Relaxed crystal structures

NaCoO2 (Fd-3m), relaxed in r2SCAN:
{"group": "Fd-3m", "origin": 2, "cell": {"a": 8.35}, "sites": [["Na", "16c", 0, 0, 0], ["Co", "16d", 0.5, 0.5, 0.5], ["O", "32e", 0.2681, 0.2681, 0.2681]]}

NaRhO2 (Fd-3m), relaxed in r2SCAN:
{"group": "Fd-3m", "origin": 2, "cell": {"a": 8.814}, "sites": [["Na", "16c", 0, 0, 0], ["Rh", "16d", 0.5, 0.5, 0.5], ["O", "32e", 0.2658, 0.2658, 0.2658]]}

Na3VO4 (P-43n), relaxed in r2SCAN:
{"group": "P-43n", "cell": {"a": 6.042}, "sites": [["Na", "6d", 0.25, 0, 0.5], ["V", "2a", 0, 0, 0], ["O", "8e", 0.1641, 0.1641, 0.1641]]}

Na2CrO4 (Fd-3m), relaxed in r2SCAN:
{"group": "Fd-3m", "origin": 2, "cell": {"a": 8.83}, "sites": [["Na", "16c", 0, 0, 0], ["Cr", "8b", 0.375, 0.375, 0.375], ["O", "32e", 0.2673, 0.2673, 0.2673]]}
